Relaxed structures from a DFT study of these cases:
- a Si vacancy with added 3 H near the interface of HfO2/SiO2 on Si0.75Ge0.25(001) strained to Si
- a Si vacancy near the interface of HfO2/SiO2 on Si0.75Ge0.25(001) strained to Si

They can include metastable forms and reference structures, such as a clean host or a free molecule. Learned potentials proposed many of the starting structures, and made any amorphous part.

A periodic cell (Ge22H7Hf33O130Si99, charge +3), relaxed in r2SCAN:
291
Lattice="10.8885 0 0 0 10.8885 0 1.0626 -0.3853 38.1647" pbc="T T T"
O 2.862 2.784 0.139
Si 4.066 3.885 0.176
Si 2.024 7.065 0.237
O 8.341 8.147 0.189
Si 9.497 9.288 0.155
Si 4.108 9.408 0.229
Si 1.607 1.77 0.291
Si 7.528 1.815 0.426
Si 9.179 3.588 0.429
Si 7.233 6.985 0.364
Ge 2.862 0.069 1.537
Si 0.281 8.161 1.48
Si 8.538 0.076 1.621
Si 5.714 2.8 1.584
Si 3.089 5.526 1.629
Ge 5.616 8.203 1.631
Ge 8.344 5.385 1.729
Ge 0.077 2.778 1.772
Si 4.335 1.399 2.894
Si 9.847 6.805 2.913
Si 1.547 9.538 2.949
Ge 7.051 9.633 2.938
Ge 1.586 4.228 2.963
Si 6.942 4.1 3.116
Si 4.354 6.824 3.09
Si 9.782 1.309 3.165
Ge 8.44 8.17 4.346
Si 5.646 0.066 4.374
Si 8.366 2.73 4.429
Ge 2.97 2.752 4.357
Si 0.219 5.517 4.436
Si 2.934 8.22 4.366
Si 0.288 -0.029 4.458
Si 5.675 5.485 4.496
Si 1.592 6.865 5.74
Si 4.309 9.575 5.747
Si 1.621 1.381 5.782
Si 7.013 1.376 5.753
Si 4.294 4.122 5.772
Si 9.754 4.107 5.767
Si 7.068 6.834 5.796
Si 9.779 9.53 5.756
Si 0.245 2.747 7.141
Si 5.692 8.218 7.13
Ge 8.404 0.009 7.151
Si 2.988 0.057 7.168
Ge 5.639 2.725 7.156
Ge 2.936 5.496 7.169
Si 8.429 5.48 7.171
Ge 0.206 8.161 7.185
Si 9.812 1.371 8.517
Si 1.556 4.118 8.532
Ge 7.039 4.111 8.539
Si 4.356 6.864 8.51
Si 7.039 9.53 8.539
Ge 1.596 9.582 8.546
Si 4.313 1.381 8.588
Si 9.733 6.812 8.596
Si 5.712 0.002 9.91
Ge 8.418 2.67 9.94
Si 2.948 2.806 9.892
Si 5.676 5.514 9.903
Si 11.107 5.459 9.943
Si 11.094 0.016 9.967
Ge 2.992 8.191 9.963
Si 8.387 8.207 9.96
Si 1.626 1.404 11.197
Si 4.244 4.254 11.248
Si 7.117 1.222 11.335
Si 9.754 4.08 11.273
Si 1.551 6.845 11.309
Si 7.01 6.843 11.288
Si 4.403 9.567 11.301
Si 9.719 9.551 11.392
H 6.303 2.161 12.128
H 5.063 3.439 12.174
Ge 3.095 0.162 12.597
Ge 11.08 2.647 12.594
Ge 8.426 5.502 12.644
Si 2.928 5.556 12.674
Si 11.155 8.226 12.702
Ge 5.668 8.156 12.766
Si 8.333 -0.09 12.884
Ge 1.645 4.033 13.894
Si 1.672 9.677 13.897
H 5.472 2.056 13.952
Si 9.723 1.352 14.089
Si 9.886 6.803 14.085
Si 4.117 6.955 14.168
Si 4.337 1.202 14.388
Ge 6.983 9.395 14.423
Si 7.325 4.584 14.548
Si 0.504 0.219 15.334
Si 2.656 2.486 15.34
Si 11.087 5.194 15.316
Si 3.16 8.746 15.443
Si 8.846 3.017 15.489
Si 5.565 5.707 15.484
O 7.231 6.253 15.528
Si 8.277 7.653 15.578
Si 5.045 10.242 15.63
O 1.499 1.428 15.794
O 10.062 4.037 15.921
H 0.96 5.879 16.379
O 3.031 3.374 16.63
O 8.229 2.194 16.735
O 11.106 10.236 16.681
O 2.32 8.573 16.85
O 5.058 5.585 16.996
H 5.36 10.562 17.049
O 8.697 7.855 17.131
Si 1.148 9.352 17.713
O 6.492 3.646 17.926
O 10.031 5.86 18.149
Si 7.827 2.75 18.228
Si 2.584 3.369 18.204
O 1.068 3.966 18.308
Si 5.313 4.683 18.346
Si 9.669 7.416 18.402
O 11.036 8.271 18.353
O 2.675 1.859 18.729
O 9.209 3.461 18.719
O 3.847 4.187 18.841
O 1.871 10.258 18.823
Si 10.497 4.475 18.887
O 7.296 1.576 19.163
O 5.968 5.58 19.494
Si 2.029 0.74 19.706
O 8.89 7.664 19.807
O 11.433 1.298 20.055
O 6.626 10.08 20.13
Si 7.476 0.56 20.418
O 10.713 4.781 20.431
O 9.088 0.314 20.495
O 2.901 0.531 21.031
Si 6.382 5.192 21.027
Si 10.337 1.045 21.2
O 7.818 4.514 21.244
Si 9.153 7.981 21.399
Hf 5.97 8.818 21.496
O 5.267 4.151 21.604
O 6.378 6.673 21.697
O 10.359 8.931 21.651
O 7.066 1.192 21.829
O 3.231 5.741 21.811
O 9.995 2.425 22.047
Hf 9.685 4.462 22.042
O 4.123 8.216 22.01
O 7.839 8.6 22.23
O 2.841 3.118 22.31
O 9.285 6.586 22.266
O 1.526 7.684 22.281
Si 3.864 4.351 22.355
O 10.943 0.255 22.479
Si 2.99 7.173 22.513
O 5.336 10.291 22.741
Hf 3.134 1.016 22.957
Hf 0.655 9.212 23.248
O 11.274 4.816 23.313
O 2.536 9.94 23.434
Hf 7.556 6.659 23.534
Hf 6.553 0.84 23.72
O 4.882 1.958 23.753
O 1.552 1.792 23.861
O 3.808 4.59 24.007
O 6.448 5.013 23.97
Hf 10.4 1.517 24.118
O 8.837 4.863 24.118
O 8.379 1.983 24.165
O 3.319 7.201 24.189
O 5.846 7.625 24.205
Hf 1.817 3.809 24.331
Hf 4.395 9.19 24.292
O 11.444 7.814 24.793
Hf 10.41 6.026 24.905
O 10.608 10.581 24.883
O 8.721 7.462 24.965
Hf 5.008 5.915 25.136
O 6.187 10.137 25.053
O 3.681 0.324 25.196
Hf 7.473 3.602 25.171
O 10.975 3.058 25.406
O 1.357 5.464 25.631
O 6.557 1.66 25.716
Hf 4.517 2.194 25.882
O 2.686 2.991 26.049
O 5.557 4.003 26.078
Hf 2.126 7.307 26.157
O 3.685 8.761 26.186
O 6.682 6.253 26.468
O 3.734 6.018 26.661
O 8.571 9.76 26.686
O 9.767 5.979 26.775
Hf 6.784 -0.267 26.922
Hf 10.49 10.408 26.935
O 1.422 0.764 27.002
Hf 8.269 7.579 26.954
O 1.245 9.103 27.015
O 7.968 3.741 27.063
Hf 2.985 10.464 27.051
O 9.895 1.442 27.177
Hf 0.906 2.703 27.304
O 4.657 0.87 27.503
O 6.474 8.783 27.71
Hf 6.481 4.902 28.043
O 1.907 6.884 28.221
O 9.941 7.928 28.185
O 7.238 1.11 28.351
O 10.361 3.893 28.362
Hf 8.846 2.476 28.522
O 2.214 3.772 28.471
O 4.876 3.64 28.597
Hf 3.344 5.459 28.634
O 7.993 6.152 28.708
Hf 9.926 5.836 28.901
O 5.193 6.364 29
O 2.738 9.697 29.006
O 10.593 10.319 29.025
Hf 11.695 8.497 29.118
Hf 5.569 1.862 29.344
O 0.901 1.848 29.506
Hf 5.747 8.3 29.538
O 7.268 3.45 29.555
O 5.374 10.443 29.795
O 3.708 1.48 30.061
Hf 2.337 2.947 30.343
O 11.039 6.924 30.276
O 9.245 1.861 30.429
O 2.88 5.1 30.532
O 7.365 8.186 30.522
Hf 10.873 0.473 30.727
Hf 3.573 10.331 30.654
O 9.509 4.643 30.897
O 4.376 8.439 31.042
O 0.911 9.347 31.032
O 5.837 2.469 31.39
Hf 7.905 3.218 31.53
O 1.927 0.839 31.763
O 1.038 3.672 31.804
Si 10.559 4.485 32.102
Si 7.689 8.396 32.087
O 3.485 3.366 32.221
O 7.059 4.906 32.23
Hf 11.139 7.846 32.257
O 9.863 0.072 32.431
O 2.369 7.196 32.417
O 9.148 7.841 32.381
O 7.43 9.944 32.462
Hf 2.491 5.168 32.584
Si 4.813 2.581 32.651
O 7.794 1.703 32.815
O 11.209 5.795 32.778
O 6.478 7.577 32.907
O 3.206 9.822 32.858
Si 8.389 0.231 33.059
Si 2.736 0.457 33.137
O 4.242 1.116 33.08
O 4.704 5.924 33.096
Hf 4.04 7.936 33.084
O 9.751 3.565 33.217
Si 6.353 5.925 33.224
O 5.429 3.31 33.987
O 11.21 8.693 34.076
O 1.918 0.764 34.47
O 2.406 5.162 34.571
O 8.252 0.037 34.696
O 7.17 5.828 34.652
Si 9.968 3.418 34.855
O 3.408 7.592 34.977
O 11.493 2.876 35.233
O 8.794 2.489 35.448
O 9.628 4.891 35.431
O 9.259 7.455 35.42
O 3.481 2.536 35.52
Si 5.106 2.787 35.493
Si 10.765 8.113 35.487
Si 1.946 1.96 35.556
Si 8.483 6.044 35.575
Si 2.429 6.427 35.558
Si 7.796 1.223 35.675
O 6.186 1.565 35.684
O 11.823 6.969 35.928
O 10.807 9.211 36.747
O 5.441 3.793 36.76
O 1.849 1.28 37.049
O 2.859 5.846 37.047
O 7.877 5.976 37.106
O 8.109 0.742 37.201
H 5.822 9.597 37.194
H 10.795 3.692 37.321
O 4.06 7.914 37.972

A periodic cell (Ge22H7Hf33O130Si99, charge +3), relaxed in r2SCAN:
291
Lattice="10.8885 0 0 0 10.8885 0 1.0626 -0.3853 38.1647" pbc="T T T"
O 2.839 2.789 0.141
Si 9.476 9.292 0.148
Si 4.045 3.886 0.171
Si 2 7.065 0.232
O 8.314 8.157 0.19
Si 4.08 9.413 0.224
Si 1.585 1.773 0.286
Si 7.508 1.822 0.42
Si 9.156 3.595 0.422
Si 7.212 6.988 0.355
Ge 2.834 0.071 1.536
Si 0.255 8.16 1.475
Si 8.515 0.081 1.616
Si 5.689 2.802 1.579
Si 3.067 5.527 1.623
Ge 5.589 8.204 1.623
Ge 8.319 5.389 1.727
Ge 0.052 2.781 1.767
Si 4.305 1.404 2.89
Si 9.816 6.814 2.913
Si 1.515 9.54 2.947
Ge 7.024 9.638 2.93
Ge 1.559 4.233 2.957
Si 6.912 4.105 3.112
Si 4.328 6.827 3.086
Si 9.756 1.314 3.162
Ge 8.409 8.179 4.343
Si 5.613 0.067 4.362
Si 8.334 2.733 4.419
Ge 2.937 2.755 4.351
Si 0.192 5.521 4.426
Si 2.903 8.219 4.357
Si 0.255 -0.027 4.456
Si 5.647 5.49 4.494
Si 6.978 1.38 5.741
Si 1.561 6.869 5.739
Si 4.274 9.576 5.733
Si 1.582 1.385 5.781
Si 4.26 4.126 5.766
Si 9.717 4.117 5.752
Si 7.038 6.845 5.796
Si 9.745 9.538 5.765
Ge 8.354 0.017 7.148
Ge 5.61 2.73 7.139
Si 11.083 2.758 7.129
Si 5.644 8.219 7.125
Si 2.953 0.051 7.155
Ge 2.9 5.492 7.16
Si 8.41 5.496 7.163
Ge 11.065 8.163 7.181
Si 9.755 1.38 8.517
Si 1.508 4.118 8.518
Ge 6.992 4.144 8.513
Si 4.314 6.862 8.507
Si 7.01 9.522 8.541
Ge 1.566 9.584 8.546
Si 4.275 1.387 8.558
Si 9.715 6.815 8.604
Si 5.634 -0.006 9.911
Si 11.045 0.026 9.947
Si 2.895 2.791 9.854
Si 5.644 5.53 9.904
Ge 8.376 2.76 9.957
Si 11.087 5.456 9.957
Ge 2.956 8.181 9.967
Si 8.346 8.191 9.966
Si 7.196 1.131 11.206
Si 1.581 1.395 11.174
Si 4.242 4.183 11.195
Si 9.729 4.128 11.329
Si 1.548 6.817 11.336
Si 6.993 6.826 11.317
Si 4.372 9.532 11.319
Si 9.675 9.567 11.364
H 5.132 3.231 11.931
Ge 2.979 0.082 12.572
Ge 11.077 2.654 12.596
Si 2.986 5.517 12.7
Si 11.086 8.188 12.733
Ge 8.371 5.499 12.753
Ge 5.684 8.17 12.798
Si 8.307 -0.009 12.92
H 6.344 3.263 13.507
H 5.408 1.809 13.579
Ge 1.61 4.061 13.906
Si 1.66 9.565 13.912
Si 9.796 1.327 14.116
Si 9.779 6.839 14.145
Si 4.237 6.854 14.2
Si 4.274 1.146 14.261
Si 7.141 4.193 14.329
Ge 7.005 9.492 14.42
Si 2.664 2.494 15.298
Si 11.019 5.221 15.315
Si 0.562 0.145 15.354
Si 8.816 2.983 15.45
Si 3.217 8.652 15.422
Si 5.854 5.775 15.539
Si 5.011 10.257 15.579
O 1.559 1.376 15.739
Si 8.281 7.839 15.7
O 9.975 4.069 15.879
O 7.033 6.827 15.938
H 0.926 5.868 16.375
O 3.046 3.333 16.609
O 8.252 2.165 16.727
O 11.204 10.203 16.73
O 2.405 8.526 16.85
O 5.085 5.437 16.915
H 5.287 10.638 16.99
O 8.931 8.092 17.162
Si 1.27 9.321 17.747
O 6.499 3.573 17.963
O 10.048 5.903 18.136
Si 7.863 2.724 18.22
Si 2.593 3.374 18.182
O 1.075 3.98 18.268
Si 5.329 4.643 18.315
Si 9.782 7.477 18.431
O 11.203 8.247 18.462
O 2.687 1.874 18.729
O 9.23 3.481 18.687
O 3.849 4.192 18.823
O 2.019 10.248 18.817
Si 10.509 4.502 18.858
O 7.386 1.531 19.159
O 5.985 5.556 19.46
Si 2.088 0.734 19.703
O 8.964 7.693 19.819
O 0.577 1.232 20.031
O 6.66 10.059 20.132
Si 7.522 0.531 20.425
O 10.73 4.786 20.407
O 9.128 0.264 20.535
O 2.954 0.548 21.035
Si 6.401 5.18 20.993
Si 10.384 1.017 21.198
O 7.84 4.509 21.232
Si 9.185 7.98 21.416
Hf 5.993 8.8 21.491
O 5.287 4.146 21.59
O 6.399 6.658 21.673
O 10.374 8.94 21.704
O 7.095 1.18 21.824
O 3.25 5.736 21.811
O 10.035 2.41 22.025
Hf 9.711 4.45 22.021
O 4.144 8.209 22.013
O 7.856 8.579 22.235
O 2.861 3.116 22.311
Si 3.888 4.347 22.348
O 9.315 6.574 22.263
O 1.547 7.68 22.29
O 11.017 0.26 22.483
Si 3.01 7.167 22.515
O 5.369 10.277 22.739
Hf 3.161 1.016 22.961
O 11.294 4.803 23.304
Hf 0.69 9.213 23.268
O 2.575 9.937 23.438
Hf 7.575 6.638 23.516
Hf 6.578 0.831 23.713
O 4.909 1.952 23.749
O 1.585 1.794 23.877
O 3.835 4.583 24.002
O 6.467 4.999 23.97
Hf 10.43 1.519 24.108
O 8.859 4.849 24.105
O 8.407 1.975 24.157
O 3.341 7.193 24.191
O 5.869 7.61 24.193
Hf 1.843 3.81 24.328
Hf 4.424 9.18 24.288
O 11.461 7.809 24.803
Hf 10.428 6.017 24.893
O 10.63 10.584 24.881
O 8.735 7.445 24.954
Hf 5.03 5.909 25.133
O 6.21 10.128 25.053
O 3.706 0.324 25.201
Hf 7.498 3.592 25.166
O 10.994 3.056 25.404
O 1.376 5.461 25.625
O 6.582 1.653 25.711
Hf 4.54 2.191 25.88
O 2.71 2.992 26.051
O 5.582 3.998 26.081
Hf 2.147 7.301 26.157
O 3.705 8.757 26.184
O 6.695 6.253 26.468
O 3.753 6.01 26.66
O 8.594 9.752 26.678
O 9.783 5.971 26.765
Hf 6.811 -0.269 26.917
Hf 8.288 7.572 26.942
Hf 10.511 10.406 26.931
O 1.443 0.761 27.001
O 1.266 9.102 27.014
Hf 3.007 10.462 27.047
O 7.987 3.738 27.061
O 9.913 1.438 27.178
Hf 0.924 2.7 27.297
O 4.678 0.872 27.505
O 6.493 8.784 27.709
Hf 6.497 4.898 28.036
O 1.924 6.879 28.219
O 9.963 7.921 28.176
O 7.255 1.106 28.351
O 10.379 3.889 28.36
Hf 8.863 2.474 28.519
O 2.228 3.768 28.471
O 4.889 3.64 28.596
Hf 3.363 5.452 28.631
O 8.011 6.147 28.701
Hf 9.943 5.833 28.891
O 5.209 6.362 28.999
O 2.755 9.693 29.005
O 10.606 10.314 29.022
Hf 0.823 8.493 29.114
Hf 5.582 1.858 29.338
O 0.91 1.843 29.506
Hf 5.759 8.298 29.531
O 7.279 3.444 29.552
O 5.387 10.442 29.797
O 3.72 1.478 30.06
Hf 2.346 2.942 30.34
O 11.051 6.922 30.274
O 9.256 1.857 30.43
O 2.89 5.098 30.53
O 7.376 8.182 30.518
Hf 10.883 0.469 30.723
Hf 3.586 10.33 30.651
O 9.516 4.64 30.892
O 4.389 8.437 31.041
O 0.921 9.344 31.03
O 5.845 2.467 31.389
Hf 7.913 3.214 31.524
O 1.936 0.837 31.76
O 1.045 3.67 31.801
Si 10.565 4.484 32.096
Si 7.696 8.392 32.082
O 3.49 3.362 32.22
O 7.065 4.902 32.225
Hf 11.145 7.843 32.249
O 9.87 0.067 32.43
O 2.374 7.195 32.415
O 9.154 7.836 32.381
O 7.436 9.94 32.459
Si 4.819 2.579 32.646
Hf 2.496 5.166 32.577
O 7.801 1.7 32.814
O 11.214 5.793 32.775
O 6.484 7.573 32.903
O 3.215 9.82 32.859
Si 8.395 0.227 33.054
Si 2.743 0.455 33.134
O 4.249 1.116 33.084
O 4.708 5.921 33.091
Hf 4.046 7.934 33.077
O 9.753 3.564 33.212
Si 6.356 5.921 33.216
O 5.429 3.312 33.984
O 11.212 8.692 34.072
O 1.919 0.762 34.465
O 2.407 5.16 34.567
O 7.169 5.824 34.647
O 8.253 0.035 34.693
Si 9.966 3.417 34.848
O 3.412 7.588 34.975
O 11.49 2.875 35.23
O 8.792 2.489 35.445
O 9.627 4.889 35.429
O 9.258 7.453 35.419
Si 1.942 1.958 35.548
O 3.477 2.533 35.52
Si 5.101 2.785 35.487
Si 10.764 8.111 35.48
Si 8.481 6.041 35.568
Si 2.429 6.426 35.551
Si 7.793 1.223 35.666
O 6.182 1.564 35.679
O 11.825 6.972 35.926
O 10.796 9.209 36.743
O 5.431 3.79 36.758
O 1.835 1.279 37.042
O 2.852 5.841 37.044
O 7.869 5.974 37.098
O 8.098 0.744 37.195
H 5.793 9.605 37.19
H 10.779 3.697 37.318
O 4.029 7.921 37.972

A periodic cell (Ge22H7Hf33O130Si99, net moment 1 μB), relaxed in r2SCAN:
291
Lattice="10.8885 0 0 0 10.8885 0 1.0626 -0.3853 38.1647" pbc="T T T"
O 2.851 2.775 0.072
O 8.321 8.141 0.122
Si 4.056 3.873 0.214
Si 9.484 9.279 0.194
Si 1.604 1.757 0.324
Si 2.009 7.068 0.288
Si 4.082 9.396 0.27
Si 7.214 6.987 0.398
Si 7.515 1.81 0.478
Si 9.156 3.58 0.477
Ge 2.842 0.065 1.533
Si 0.255 8.149 1.489
Si 8.526 0.061 1.628
Si 5.689 2.785 1.592
Si 3.08 5.516 1.631
Ge 5.599 8.19 1.624
Ge 8.316 5.397 1.726
Ge 0.078 2.763 1.76
Si 4.312 1.389 2.924
Ge 1.569 4.222 2.989
Si 9.822 6.8 2.95
Si 1.532 9.531 2.958
Ge 7.032 9.623 2.961
Si 6.925 4.096 3.121
Si 4.345 6.815 3.102
Si 9.778 1.3 3.167
Ge 2.95 2.748 4.342
Ge 8.417 8.169 4.337
Si 5.63 0.058 4.361
Si 8.354 2.72 4.415
Si 0.214 5.52 4.425
Si 2.921 8.209 4.359
Si 0.272 -0.038 4.458
Si 5.661 5.476 4.498
Si 1.577 6.865 5.75
Si 4.296 9.568 5.746
Si 1.608 1.378 5.782
Si 6.996 1.373 5.751
Si 4.269 4.116 5.778
Si 9.741 4.106 5.76
Si 7.053 6.833 5.801
Si 9.759 9.525 5.766
Ge 8.384 0.009 7.135
Si 0.225 2.744 7.125
Ge 5.625 2.725 7.133
Si 5.67 8.208 7.123
Si 2.976 0.053 7.153
Ge 2.917 5.495 7.157
Si 8.419 5.482 7.157
Ge 11.082 8.156 7.171
Si 9.788 1.378 8.511
Si 1.535 4.115 8.527
Ge 7.013 4.126 8.527
Si 4.328 6.863 8.516
Si 7.028 9.517 8.53
Ge 1.583 9.581 8.541
Si 4.304 1.378 8.573
Si 9.729 6.804 8.594
Si 5.702 -0.004 9.884
Si 11.073 0.015 9.934
Ge 8.404 2.705 9.908
Si 2.934 2.799 9.868
Si 5.651 5.52 9.894
Si 8.375 8.188 9.947
Si 11.095 5.455 9.95
Ge 2.971 8.193 9.962
Si 1.599 1.403 11.171
Si 4.213 4.254 11.235
Si 7.099 1.254 11.28
Si 9.715 4.104 11.289
Si 1.532 6.846 11.329
Si 6.995 6.831 11.294
Si 4.401 9.568 11.295
Si 9.711 9.547 11.366
H 6.254 2.156 12.078
H 5.037 3.44 12.157
Ge 3.056 0.147 12.556
Ge 11.067 2.653 12.562
Ge 8.328 5.451 12.697
Si 2.935 5.572 12.686
Si 11.098 8.205 12.717
Si 8.34 -0.036 12.805
Ge 5.684 8.178 12.761
H 5.41 2.122 13.904
Ge 1.592 4.061 13.885
Si 1.687 9.624 13.89
Si 9.761 1.311 14.072
Si 9.744 6.828 14.101
Si 4.224 6.885 14.181
Si 4.284 1.231 14.322
Si 7.058 4.158 14.274
Ge 7.025 9.516 14.362
Si 0.536 0.176 15.315
Si 2.612 2.499 15.299
Si 10.956 5.2 15.253
Si 8.758 2.964 15.372
Si 3.234 8.701 15.387
Si 5.828 5.777 15.489
Si 5.045 10.283 15.545
Si 8.246 7.839 15.642
O 1.482 1.425 15.796
O 9.901 4.061 15.854
O 7.004 6.823 15.938
H 0.834 5.833 16.348
O 3.015 3.352 16.618
O 8.206 2.181 16.699
O 11.178 10.215 16.704
O 2.422 8.569 16.841
O 5.089 5.416 16.898
H 5.329 10.614 16.971
O 8.896 8.086 17.136
Si 1.255 9.338 17.692
O 6.46 3.544 18.037
Si 7.849 2.717 18.184
Si 2.574 3.393 18.17
O 10.017 5.914 18.165
O 1.053 3.983 18.294
Si 5.304 4.647 18.294
Si 9.764 7.5 18.383
O 11.19 8.261 18.432
O 9.203 3.481 18.695
O 2.674 1.903 18.763
O 3.823 4.216 18.833
Si 10.481 4.503 18.838
O 1.971 10.259 18.817
O 7.428 1.506 19.143
O 5.956 5.564 19.46
Si 2.057 0.741 19.684
O 8.97 7.725 19.809
O 11.438 1.246 20.045
O 6.648 10.066 20.148
Si 7.514 0.54 20.422
O 10.7 4.77 20.406
O 9.11 0.246 20.603
O 2.912 0.55 21.037
Si 6.375 5.18 20.979
Si 10.376 1.018 21.216
O 7.814 4.518 21.261
Si 9.175 7.982 21.401
Hf 5.982 8.792 21.478
O 5.268 4.147 21.6
O 6.369 6.653 21.68
O 7.061 1.203 21.815
O 3.233 5.745 21.826
O 10.349 8.943 21.752
Hf 9.697 4.452 22.007
O 4.132 8.218 22.046
O 10.023 2.407 22.056
O 7.837 8.567 22.23
O 2.837 3.126 22.325
O 9.303 6.574 22.258
O 1.533 7.685 22.313
Si 3.871 4.352 22.353
O 11.029 0.268 22.499
Si 2.997 7.172 22.533
O 5.371 10.269 22.741
Hf 3.135 1.018 22.947
O 11.277 4.802 23.315
Hf 0.677 9.221 23.288
Hf 7.564 6.629 23.505
O 2.568 9.942 23.454
Hf 6.564 0.837 23.701
O 4.888 1.945 23.747
O 1.578 1.798 23.895
O 3.823 4.586 24.011
O 6.454 4.996 23.982
Hf 10.422 1.525 24.119
O 8.845 4.854 24.121
O 8.396 1.972 24.167
O 3.329 7.193 24.209
O 5.861 7.604 24.209
Hf 1.831 3.813 24.337
Hf 4.421 9.181 24.291
O 11.448 7.816 24.824
Hf 10.416 6.022 24.899
O 10.62 10.588 24.896
O 8.716 7.444 24.956
Hf 5.022 5.908 25.146
O 6.207 10.133 25.054
O 3.703 0.32 25.219
Hf 7.488 3.594 25.174
O 10.986 3.056 25.42
O 1.365 5.466 25.633
O 6.568 1.657 25.708
Hf 4.527 2.184 25.881
O 2.703 2.996 26.062
O 5.572 3.996 26.091
Hf 2.142 7.303 26.172
O 3.701 8.757 26.193
O 6.687 6.255 26.483
O 3.745 6.009 26.67
O 8.588 9.757 26.686
O 9.776 5.981 26.773
Hf 6.802 -0.26 26.919
Hf 8.283 7.573 26.948
O 1.441 0.76 27.009
O 1.266 9.105 27.03
Hf 10.507 10.405 26.951
O 7.982 3.743 27.066
Hf 3.005 10.459 27.066
O 9.911 1.438 27.194
Hf 0.925 2.7 27.319
O 4.678 0.874 27.512
O 6.48 8.798 27.716
Hf 6.496 4.901 28.052
O 1.931 6.889 28.233
O 9.959 7.932 28.182
O 7.253 1.118 28.351
O 10.377 3.898 28.361
Hf 8.863 2.481 28.536
O 2.228 3.776 28.479
O 4.891 3.653 28.614
Hf 3.365 5.457 28.653
O 8.008 6.158 28.71
Hf 9.941 5.839 28.912
O 5.211 6.372 29.007
O 2.756 9.706 29.026
O 10.606 10.32 29.034
Hf 0.82 8.497 29.137
Hf 5.585 1.866 29.361
O 0.913 1.852 29.505
Hf 5.753 8.311 29.548
O 7.286 3.455 29.561
O 5.397 10.467 29.816
O 3.717 1.491 30.054
O 11.056 6.921 30.273
O 9.265 1.867 30.431
Hf 2.345 2.953 30.358
O 2.894 5.096 30.54
O 7.371 8.189 30.524
Hf 10.887 0.475 30.743
Hf 3.595 10.346 30.677
O 9.525 4.652 30.892
O 4.389 8.452 31.045
O 0.906 9.346 31.045
O 5.839 2.489 31.393
Hf 7.916 3.229 31.551
O 1.935 0.841 31.759
O 1.041 3.672 31.808
Si 10.563 4.488 32.11
Si 7.698 8.39 32.093
O 3.488 3.363 32.229
O 7.061 4.916 32.224
Hf 11.151 7.852 32.297
O 9.868 0.079 32.434
O 2.38 7.195 32.415
O 9.158 7.829 32.361
O 7.448 9.938 32.464
Hf 2.499 5.167 32.616
Si 4.82 2.585 32.668
O 7.791 1.691 32.785
O 11.22 5.797 32.779
O 6.485 7.577 32.908
O 3.2 9.821 32.855
O 4.252 1.1 33.039
Si 8.393 0.231 33.075
Si 2.738 0.46 33.146
O 4.711 5.927 33.095
Hf 4.041 7.934 33.114
O 9.74 3.571 33.207
Si 6.361 5.923 33.241
O 5.434 3.306 33.997
O 11.19 8.709 34.085
O 1.915 0.767 34.464
O 2.425 5.175 34.578
O 8.248 0.047 34.699
O 7.175 5.825 34.653
Si 9.966 3.42 34.869
O 3.402 7.591 34.971
O 11.495 2.872 35.202
O 8.775 2.491 35.409
O 9.627 4.9 35.41
O 9.249 7.458 35.39
O 3.477 2.535 35.474
Si 5.105 2.788 35.525
Si 10.748 8.126 35.516
Si 1.945 1.953 35.58
Si 8.48 6.048 35.608
Si 2.426 6.428 35.597
Si 7.793 1.224 35.708
O 6.181 1.553 35.665
O 11.808 6.96 35.88
O 5.442 3.79 36.77
O 10.812 9.206 36.76
O 1.854 1.268 37.044
O 2.841 5.858 37.065
O 7.869 5.975 37.111
O 8.122 0.758 37.21
H 5.8 9.582 37.229
H 10.722 3.634 37.327
O 4.031 7.913 37.959
